Relaxed structures from a DFT study of AlH(Me-amd) adsorbed on Ni(111)

They can include metastable forms and reference structures, such as a clean host or a free molecule. Learned potentials proposed many of the starting structures, and made any amorphous part.

A slab (AlC4H10N2Ni64, net moment 38.1 μB), relaxed in rev-vdW-DF2 with the first 32 atoms held:
81
Lattice="9.8909 0 0 -4.9455 8.5658 0 0 0 25" pbc="T T F"
Ni 0 0 6
Ni 2.473 0 6
Ni 4.946 0 6
Ni 7.418 0 6
Ni -1.236 2.141 6
Ni 1.236 2.141 6
Ni 3.709 2.141 6
Ni 6.182 2.141 6
Ni -2.473 4.283 6
Ni 0 4.283 6
Ni 2.473 4.283 6
Ni 4.946 4.283 6
Ni -3.709 6.424 6
Ni -1.236 6.424 6
Ni 1.236 6.424 6
Ni 3.709 6.424 6
Ni 0 1.428 8.019
Ni 2.473 1.428 8.019
Ni 4.946 1.428 8.019
Ni 7.418 1.428 8.019
Ni -1.236 3.569 8.019
Ni 1.236 3.569 8.019
Ni 3.709 3.569 8.019
Ni 6.182 3.569 8.019
Ni -2.473 5.71 8.019
Ni 0 5.71 8.019
Ni 2.473 5.71 8.019
Ni 4.946 5.71 8.019
Ni -3.709 7.852 8.019
Ni -1.236 7.852 8.019
Ni 1.236 7.852 8.019
Ni 3.709 7.852 8.019
Ni 1.245 0.715 10.023
Ni 3.718 0.718 10.016
Ni 8.654 0.719 10.05
Ni 2.478 2.851 10.03
Ni -1.226 4.994 10.024
Ni 1.241 4.995 10.032
Ni 3.707 4.99 10.012
Ni 6.185 4.99 10.016
Ni -2.46 7.138 10.029
Ni 0.014 7.136 10.016
Ni 4.948 7.135 10.015
Ni 6.206 0.721 10.072
Ni -0.013 2.841 10.056
Ni 4.966 2.837 10.053
Ni 7.426 2.842 10.051
Ni 2.474 7.156 10.051
Ni 1.236 2.139 12.029
Ni 3.695 2.13 12.033
Ni -2.456 4.321 11.989
Ni 0.004 4.276 12.028
Ni 2.47 4.276 12.029
Ni 4.927 4.301 11.998
Ni -3.695 6.425 12.012
Ni -1.223 6.425 12.032
Ni 1.226 6.412 12.034
Ni 3.724 6.39 11.998
Ni -0.026 8.544 12.005
Ni -4.896 8.552 11.99
Ni -2.46 8.564 12.032
Ni 8.641 2.128 12.207
Ni 6.174 2.203 12.154
Ni 2.532 8.52 12.151
N 7.77 0.308 14.07
Al 5.804 0.473 14.113
C 7.971 1.739 14.084
N 6.625 2.266 14.072
H 6.928 4.346 14.486
H 4.788 8.116 14.469
H 5.269 3.73 14.685
H 3.439 6.974 14.684
C 6.33 3.48 14.828
C 3.743 8.022 14.821
H 0.062 1.87 14.932
H -0.83 3.402 14.928
C -0.93 2.318 15.069
H 5.121 0.074 15.498
H 6.516 3.321 15.905
H 3.707 8.267 15.898
H 8.624 2.125 16.107

A slab (AlC4H10N2Ni64, net moment 38.5 μB), relaxed in rev-vdW-DF2 with the first 32 atoms held:
81
Lattice="9.8909 0 0 -4.9455 8.5658 0 0 0 25" pbc="T T F"
Ni 0 0 6
Ni 2.473 0 6
Ni 4.946 0 6
Ni 7.418 0 6
Ni -1.236 2.141 6
Ni 1.236 2.141 6
Ni 3.709 2.141 6
Ni 6.182 2.141 6
Ni -2.473 4.283 6
Ni 0 4.283 6
Ni 2.473 4.283 6
Ni 4.946 4.283 6
Ni -3.709 6.424 6
Ni -1.236 6.424 6
Ni 1.236 6.424 6
Ni 3.709 6.424 6
Ni 0 1.428 8.019
Ni 2.473 1.428 8.019
Ni 4.946 1.428 8.019
Ni 7.418 1.428 8.019
Ni -1.236 3.569 8.019
Ni 1.236 3.569 8.019
Ni 3.709 3.569 8.019
Ni 6.182 3.569 8.019
Ni -2.473 5.71 8.019
Ni 0 5.71 8.019
Ni 2.473 5.71 8.019
Ni 4.946 5.71 8.019
Ni -3.709 7.852 8.019
Ni -1.236 7.852 8.019
Ni 1.236 7.852 8.019
Ni 3.709 7.852 8.019
Ni 1.238 0.709 10.016
Ni 3.716 0.71 10.021
Ni 6.193 0.715 10.034
Ni 8.662 0.706 10.012
Ni 2.479 2.852 10.024
Ni 4.961 2.853 10.037
Ni 7.427 2.854 10.014
Ni 3.714 4.996 10.027
Ni 6.181 5.001 10.005
Ni 2.473 7.136 10.03
Ni 4.955 7.136 10.028
Ni 0.004 2.875 10.052
Ni -1.217 5.003 10.08
Ni 1.227 4.987 10.054
Ni -2.447 7.116 10.062
Ni -0.009 7.126 10.056
Ni 2.47 0.013 11.999
Ni 4.963 0.019 12.007
Ni 1.256 2.119 12.006
Ni 3.726 2.14 12.023
Ni 8.657 2.103 12.009
Ni 2.501 4.277 12.011
Ni 4.944 4.284 12.032
Ni 7.374 4.286 11.986
Ni 1.27 6.437 12.01
Ni 3.716 6.424 12.032
Ni 6.163 6.418 12.017
Ni -4.942 8.564 12.024
Ni 2.488 8.562 12.034
Ni 6.202 2.145 12.065
Ni 0.033 4.272 12.2
Ni -1.242 6.425 12.228
Al -1.697 3.346 13.946
N 0.025 4.378 14.249
N -1.01 6.458 14.157
H -2.419 7.995 14.315
H 1.052 2.557 14.439
C -0.252 5.61 14.816
C 1.023 3.538 14.941
H 2.036 3.97 14.866
C -1.537 7.631 14.864
H -0.799 8.452 14.889
H 7.702 3.06 15.444
H -1.858 7.384 15.888
H 0.764 3.375 16
H 1.395 5.718 16.173
C 0.315 5.922 16.173
H 0.17 6.971 16.444
H -0.139 5.287 16.95

A slab (AlC4H10N2Ni64, net moment 38.3 μB), relaxed in rev-vdW-DF2 with the first 32 atoms held:
81
Lattice="9.8909 0 0 -4.9455 8.5658 0 0 0 25" pbc="T T F"
Ni 0 0 6
Ni 2.473 0 6
Ni 4.946 0 6
Ni 7.418 0 6
Ni -1.236 2.141 6
Ni 1.236 2.141 6
Ni 3.709 2.141 6
Ni 6.182 2.141 6
Ni -2.473 4.283 6
Ni 0 4.283 6
Ni 2.473 4.283 6
Ni 4.946 4.283 6
Ni -3.709 6.424 6
Ni -1.236 6.424 6
Ni 1.236 6.424 6
Ni 3.709 6.424 6
Ni 0 1.428 8.019
Ni 2.473 1.428 8.019
Ni 4.946 1.428 8.019
Ni 7.418 1.428 8.019
Ni -1.236 3.569 8.019
Ni 1.236 3.569 8.019
Ni 3.709 3.569 8.019
Ni 6.182 3.569 8.019
Ni -2.473 5.71 8.019
Ni 0 5.71 8.019
Ni 2.473 5.71 8.019
Ni 4.946 5.71 8.019
Ni -3.709 7.852 8.019
Ni -1.236 7.852 8.019
Ni 1.236 7.852 8.019
Ni 3.709 7.852 8.019
Ni 3.714 0.711 10.019
Ni 6.186 0.711 10.023
Ni 8.664 0.72 10.037
Ni 4.948 2.849 10.036
Ni 7.436 2.853 10.032
Ni -1.249 4.992 10.004
Ni 1.261 4.989 10.047
Ni 3.717 4.992 10.035
Ni -2.474 7.127 10.018
Ni 0 7.123 10.024
Ni 2.471 7.137 10.028
Ni 4.957 7.142 10.018
Ni 1.251 0.734 10.05
Ni 0.031 2.84 10.052
Ni 2.487 2.864 10.056
Ni 6.159 4.971 10.069
Ni 0.014 0.005 12.02
Ni 7.43 0.013 12.032
Ni 6.226 2.124 12.01
Ni -0.039 4.307 11.971
Ni 7.407 4.276 12.034
Ni -1.246 6.411 12.025
Ni 6.18 6.416 12.022
Ni 1.216 6.455 12.046
Ni 3.725 6.497 11.991
Ni -2.457 8.514 11.996
Ni 0.02 8.54 12.012
Ni -1.207 2.148 12.059
Ni 3.758 2.054 12.075
Ni 4.908 4.247 12.149
Ni 2.465 4.404 12.13
Ni 1.305 2.119 12.188
N 3.637 3.979 13.632
C 3.429 2.574 13.94
Al 0.914 3.873 13.989
N 2.034 2.282 14.114
H 3.89 5.895 14.487
H 2.149 0.202 14.604
H 5.419 2.272 14.692
C 3.94 4.843 14.802
H 4.362 0.861 14.892
H 0.592 0.993 14.926
C 4.393 1.957 14.932
C 1.68 1.136 14.963
H 4.95 4.641 15.192
H 0.531 4.352 15.463
H 3.203 4.675 15.609
H 1.986 1.316 16.008
H 4.156 2.275 15.966

A slab (AlC4H10N2Ni64, net moment 38.9 μB), relaxed in rev-vdW-DF2 with the first 32 atoms held:
81
Lattice="9.8909 0 0 -4.9455 8.5658 0 0 0 25" pbc="T T F"
Ni 0 0 6
Ni 2.473 0 6
Ni 4.946 0 6
Ni 7.418 0 6
Ni -1.236 2.141 6
Ni 1.236 2.141 6
Ni 3.709 2.141 6
Ni 6.182 2.141 6
Ni -2.473 4.283 6
Ni 0 4.283 6
Ni 2.473 4.283 6
Ni 4.946 4.283 6
Ni -3.709 6.424 6
Ni -1.236 6.424 6
Ni 1.236 6.424 6
Ni 3.709 6.424 6
Ni 0 1.428 8.019
Ni 2.473 1.428 8.019
Ni 4.946 1.428 8.019
Ni 7.418 1.428 8.019
Ni -1.236 3.569 8.019
Ni 1.236 3.569 8.019
Ni 3.709 3.569 8.019
Ni 6.182 3.569 8.019
Ni -2.473 5.71 8.019
Ni 0 5.71 8.019
Ni 2.473 5.71 8.019
Ni 4.946 5.71 8.019
Ni -3.709 7.852 8.019
Ni -1.236 7.852 8.019
Ni 1.236 7.852 8.019
Ni 3.709 7.852 8.019
Ni 1.247 0.718 10.008
Ni 3.713 0.714 10.028
Ni 6.199 0.706 10.047
Ni 7.434 2.844 10.047
Ni 2.472 2.853 10.033
Ni 4.951 2.852 10.029
Ni -1.229 4.992 10.021
Ni 1.245 4.991 10.018
Ni 3.71 4.998 10.032
Ni 6.183 4.993 10.028
Ni -2.472 7.138 10.032
Ni 0.007 7.134 10.021
Ni 4.947 7.126 10.007
Ni 8.645 0.719 10.073
Ni -0.009 2.837 10.061
Ni 2.484 7.155 10.061
Ni 1.257 2.123 12.038
Ni 3.709 2.141 12.033
Ni 6.156 2.155 12.009
Ni -2.474 4.3 12.003
Ni 0.018 4.292 12.008
Ni 2.478 4.279 12.031
Ni 4.945 4.282 12.033
Ni -3.7 6.415 12.037
Ni -1.231 6.421 12.021
Ni 1.237 6.403 12.008
Ni 3.735 6.415 12.037
Ni -4.884 8.53 11.964
Ni -2.46 8.562 12.037
Ni -0.016 8.557 12.003
Ni -1.23 2.162 12.185
Ni 2.457 8.548 12.185
Al 9.27 0.358 14.09
N 7.263 0.218 14.303
N 8.378 2.161 14.305
C 7.22 1.534 14.637
H -1.847 4.246 14.626
H 1.668 6.832 14.644
H 0.349 8.023 14.633
H -0.154 3.705 14.653
C -1.176 3.43 14.95
C 1.394 7.852 14.948
H 5.171 1.681 15.241
H 6.064 3.228 15.251
C 6.139 2.153 15.455
H -4.905 8.542 15.49
H -1.219 3.336 16.049
H 1.462 7.93 16.047
H 6.358 2.018 16.53

A slab (AlC4H10N2Ni64, net moment 38.1 μB), relaxed in rev-vdW-DF2 with the first 32 atoms held:
81
Lattice="9.8909 0 0 -4.9455 8.5658 0 0 0 25" pbc="T T F"
Ni 0 0 6
Ni 2.473 0 6
Ni 4.946 0 6
Ni 7.418 0 6
Ni -1.236 2.141 6
Ni 1.236 2.141 6
Ni 3.709 2.141 6
Ni 6.182 2.141 6
Ni -2.473 4.283 6
Ni 0 4.283 6
Ni 2.473 4.283 6
Ni 4.946 4.283 6
Ni -3.709 6.424 6
Ni -1.236 6.424 6
Ni 1.236 6.424 6
Ni 3.709 6.424 6
Ni 0 1.428 8.019
Ni 2.473 1.428 8.019
Ni 4.946 1.428 8.019
Ni 7.418 1.428 8.019
Ni -1.236 3.569 8.019
Ni 1.236 3.569 8.019
Ni 3.709 3.569 8.019
Ni 6.182 3.569 8.019
Ni -2.473 5.71 8.019
Ni 0 5.71 8.019
Ni 2.473 5.71 8.019
Ni 4.946 5.71 8.019
Ni -3.709 7.852 8.019
Ni -1.236 7.852 8.019
Ni 1.236 7.852 8.019
Ni 3.709 7.852 8.019
Ni 1.241 0.709 10.037
Ni 3.712 0.712 10.038
Ni 6.19 0.712 10.037
Ni 8.66 0.71 10.036
Ni 0.006 2.849 10.037
Ni 2.472 2.848 10.042
Ni 7.429 2.848 10.041
Ni 4.951 2.856 10.042
Ni -1.233 4.993 10.032
Ni 1.244 4.993 10.033
Ni 3.717 4.989 10.024
Ni 6.184 4.989 10.024
Ni -2.467 7.139 10.024
Ni 0.005 7.136 10.034
Ni 2.478 7.14 10.024
Ni 4.951 7.148 10.026
Ni 3.717 2.139 12.037
Ni 6.186 2.139 12.037
Ni -2.467 4.28 12.031
Ni 0.007 4.295 12.031
Ni 2.48 4.28 12.032
Ni -3.685 6.407 12.008
Ni -1.228 6.42 12.031
Ni 1.242 6.421 12.032
Ni 3.698 6.406 12.007
Ni -2.45 8.552 12.037
Ni 0.007 8.562 12.039
Ni 2.464 8.554 12.036
Ni 0.007 0 12.105
Ni 1.255 2.147 12.065
Ni 8.65 2.146 12.063
Ni 4.951 4.284 12.053
H 0.009 1.406 12.998
Al 4.942 7.065 13.938
H -1.828 6.761 15.08
H 1.815 6.883 15.092
N -3.854 6.79 15.502
N 3.844 6.836 15.506
C -2.498 6.522 15.919
C 2.48 6.616 15.927
H -2.337 5.46 16.178
H 2.283 5.56 16.183
C 4.936 6.567 16.231
H -2.198 7.144 16.78
H 2.207 7.245 16.793
H 4.836 4.935 17.595
C 4.923 6.034 17.627
H 5.849 6.285 18.157
H 4.061 6.42 18.186

A slab (AlC4H10N2Ni64, net moment 38.2 μB), relaxed in rev-vdW-DF2 with the first 32 atoms held:
81
Lattice="9.8909 0 0 -4.9455 8.5658 0 0 0 25" pbc="T T F"
Ni 0 0 6
Ni 2.473 0 6
Ni 4.946 0 6
Ni 7.418 0 6
Ni -1.236 2.141 6
Ni 1.236 2.141 6
Ni 3.709 2.141 6
Ni 6.182 2.141 6
Ni -2.473 4.283 6
Ni 0 4.283 6
Ni 2.473 4.283 6
Ni 4.946 4.283 6
Ni -3.709 6.424 6
Ni -1.236 6.424 6
Ni 1.236 6.424 6
Ni 3.709 6.424 6
Ni 0 1.428 8.019
Ni 2.473 1.428 8.019
Ni 4.946 1.428 8.019
Ni 7.418 1.428 8.019
Ni -1.236 3.569 8.019
Ni 1.236 3.569 8.019
Ni 3.709 3.569 8.019
Ni 6.182 3.569 8.019
Ni -2.473 5.71 8.019
Ni 0 5.71 8.019
Ni 2.473 5.71 8.019
Ni 4.946 5.71 8.019
Ni -3.709 7.852 8.019
Ni -1.236 7.852 8.019
Ni 1.236 7.852 8.019
Ni 3.709 7.852 8.019
Ni 1.239 0.707 10.037
Ni 3.713 0.712 10.035
Ni 6.188 0.71 10.036
Ni 8.662 0.707 10.037
Ni 4.951 2.849 10.024
Ni 0.007 2.852 10.035
Ni 2.479 2.861 10.043
Ni 7.424 2.855 10.041
Ni -1.233 4.994 10.038
Ni 1.244 4.995 10.037
Ni 3.714 4.992 10.028
Ni 6.191 4.992 10.017
Ni -2.462 7.139 10.019
Ni 0.008 7.133 10.04
Ni 2.476 7.135 10.03
Ni 4.941 7.13 10.034
Ni 4.948 0.002 12.035
Ni 7.423 0.01 12.031
Ni -1.227 2.135 12.037
Ni 1.242 2.133 12.036
Ni 3.718 2.141 12.031
Ni 6.188 2.136 12.036
Ni -0.007 4.27 12.032
Ni 4.976 4.261 12.019
Ni -3.673 6.425 12.008
Ni -1.229 6.426 12.032
Ni -4.937 8.557 12.045
Ni -2.464 8.564 12.034
Ni -2.468 4.282 12.059
Ni 2.475 4.266 12.07
Ni 1.226 6.431 12.056
Ni 3.709 6.424 12.087
H 2.479 5.747 12.99
Al 5.065 5.799 13.943
H 3.863 2.88 15.047
H 0.938 0.224 15.15
N 4.528 4.789 15.495
N 5.236 6.863 15.54
C 3.906 3.556 15.914
C -4.378 8.202 16.003
H 2.872 3.706 16.272
C 4.71 5.869 16.264
H 9.557 0.143 16.389
H 4.482 3.048 16.709
H -3.6 8.22 16.786
C 4.328 5.955 17.706
H 3.239 6.104 17.788
H 4.571 5.018 18.227
H 4.829 6.793 18.205
